Relaxed structures from a DFT study of gaseous MgMe(NH2); name: amido(methyl)magnesium

They can include metastable forms and fragments. An ion may have rearranged or come apart. Learned potentials proposed many of the starting structures.

The neutral form of MgMe(NH2) (1 C, 5 H, 1 Mg and 1 N atoms, singlet), relaxed in ωB97X-D3(BJ):
8
pbc="F F F"
Mg -0.09 -0.008 0.318
C 0.477 0.047 -1.681
H -0.381 -0.075 -2.351
H 1.189 -0.748 -1.926
H 0.954 0.997 -1.945
N -0.607 -0.061 2.142
H -1.54 -0.206 2.5
H -0.002 0.054 2.943

The cation of MgMe(NH2) (1 C, 5 H, 1 Mg and 1 N atoms, charge +1, doublet), relaxed in ωB97X-D3(BJ):
8
pbc="F F F"
Mg -0.06 0.001 0.203
C 0.529 0.006 -1.75
H -0.336 0.085 -2.411
H 1.065 -0.914 -1.991
H 1.192 0.852 -1.947
N -0.679 -0.008 2.243
H -1.136 -0.781 2.738
H -0.574 0.759 2.915

The anion of MgMe(NH2) (1 C, 5 H, 1 Mg and 1 N atoms, charge -1, doublet), relaxed in ωB97X-D3(BJ):
8
pbc="F F F"
Mg 0.822 -0.137 0.564
C 0.45 0.041 -1.542
H -0.63 0.089 -1.748
H 0.856 -0.805 -2.113
H 0.903 0.95 -1.96
N -0.522 -0.063 1.98
H -1.518 0.063 1.843
H -0.361 -0.138 2.976
